Relaxed surfaces of ZnNi3B4O10 (P1)

Miller indices refer to the conventional cell with roughly a = 3.1 Å, b = 6.2 Å, c = 9.2 Å, alpha = 104.3°, beta = 90.6°, gamma = 92.3°. A slab's termination, or an adsorbate's site, needn't be the most stable one. Unless it was free, the lattice is the bulk crystal's, which may come from another functional.

A (10-2) slab (32 B, 24 Ni, 80 O and 8 Zn atoms), relaxed in r2SCAN+U with the first 72 atoms held:
144
Lattice="11.3672 0 0 -4.0478 11.6738 0 0 0 22.9056" pbc="T T F"
O 7.604 5.246 9.547
O 5.581 11.083 9.547
O 0.071 1.973 9.6
O -1.953 7.81 9.6
O 5.467 1.268 9.829
O 1.685 4.482 9.767
O 3.443 7.105 9.829
O -0.339 10.319 9.767
Zn 0.028 0.006 10.114
Ni 2.033 2.432 10.083
O 6.256 3.405 10.06
B 6.488 4.79 10.127
Zn -1.996 5.843 10.114
Ni 0.009 8.269 10.083
O 4.232 9.242 10.06
B 4.464 10.627 10.127
B 5.135 2.541 10.163
B -0.877 2.754 10.225
B 0.484 5.006 10.163
B 3.111 8.378 10.163
B -2.901 8.591 10.225
B -1.54 10.843 10.163
Ni 7.538 1.706 10.252
O -0.641 4.143 10.281
Ni 3.581 5.099 10.256
Ni 5.514 7.543 10.252
O -2.665 9.98 10.281
Ni 1.557 10.936 10.256
O 2.216 0.443 10.489
O 0.192 6.28 10.489
O 3.935 3.045 10.554
O 1.911 8.882 10.554
O 5.555 5.576 10.744
O 3.531 11.413 10.744
O 9.38 2.274 10.802
O 7.356 8.111 10.802
O 11.254 0.081 12.104
O 9.23 5.918 12.104
O 1.697 2.645 12.157
O -0.327 8.482 12.157
O 3.31 5.154 12.324
O 1.287 10.991 12.324
O 7.093 1.94 12.386
O 5.069 7.777 12.386
Ni 3.658 3.104 12.64
O 7.882 4.077 12.617
Ni 1.635 8.941 12.64
O 5.858 9.914 12.617
Zn 1.654 0.678 12.671
B 6.761 3.213 12.72
B 8.114 5.462 12.684
B 2.109 5.678 12.72
Zn -0.37 6.515 12.671
B 4.737 9.05 12.72
B 6.09 11.299 12.684
B 0.086 11.514 12.72
Ni 9.164 2.378 12.809
B 0.749 3.426 12.781
O 0.985 4.815 12.837
Ni 5.207 5.771 12.813
Ni 7.14 8.215 12.809
B -1.275 9.263 12.781
O -1.039 10.652 12.837
Ni 3.183 11.608 12.813
O 3.842 1.115 13.046
O 1.818 6.952 13.046
O 5.561 3.717 13.111
O 3.537 9.554 13.111
O 9.204 0.411 13.301
O 7.18 6.248 13.301
O -0.361 2.946 13.359
O -2.385 8.782 13.359
O 5.983 4.608 6.958
O 3.959 10.445 6.958
O 9.813 1.347 7.15
O 7.789 7.184 7.15
O 0.045 3.808 7.291
O -1.979 9.645 7.29
O 3.863 0.604 7.4
O 4.632 2.736 7.429
O 9 3.565 7.444
O 1.839 6.441 7.4
O 2.608 8.573 7.429
O 6.976 9.402 7.444
B 4.883 4.138 7.487
B -1.177 4.366 7.493
B 2.859 9.975 7.487
B -3.201 10.203 7.493
Ni 0.323 1.82 7.581
B 3.495 1.889 7.565
B 8.806 2.157 7.572
Zn 7.646 5.256 7.558
Ni -1.701 7.657 7.581
B 1.471 7.726 7.564
B 6.783 7.994 7.572
Zn 5.622 11.093 7.558
Ni 5.841 1.042 7.813
Ni 1.861 4.483 7.76
O -1.463 5.651 7.837
Ni 3.817 6.879 7.813
Ni -0.162 10.32 7.76
O -3.487 11.488 7.838
O 2.278 2.426 7.899
O 0.254 8.262 7.899
O 3.891 4.897 8.124
O 1.867 10.734 8.125
O 7.675 1.709 8.189
O 5.651 7.546 8.189
O 1.614 0.641 14.747
O -0.41 6.478 14.747
O 3.39 3.321 14.788
O 1.366 9.158 14.788
O 8.746 2.577 15.015
O 4.974 5.787 14.989
O 6.722 8.414 15.015
O 2.95 11.624 14.989
Zn 3.382 1.329 15.1
Ni 5.38 3.717 15.133
Zn 1.358 7.165 15.1
Ni 3.356 9.554 15.133
B 0.466 0.222 15.347
Ni 8.95 0.546 15.306
Ni -0.511 2.96 15.323
B -1.558 6.059 15.347
Ni 6.926 6.383 15.306
Ni -2.535 8.797 15.323
B 5.781 0.488 15.352
B 8.423 3.859 15.384
B 2.361 4.073 15.39
B 3.758 6.325 15.353
B 6.4 9.696 15.384
B 0.337 9.91 15.39
O 5.435 1.773 15.538
O 9.604 4.659 15.454
O 2.626 5.474 15.501
O 3.412 7.61 15.538
O 7.58 10.496 15.454
O 0.602 11.31 15.5
O 7.202 4.392 15.593
O 5.178 10.228 15.593
O 10.83 1.034 15.744
O 8.806 6.871 15.744
O 1.233 3.587 15.828
O -0.791 9.424 15.828
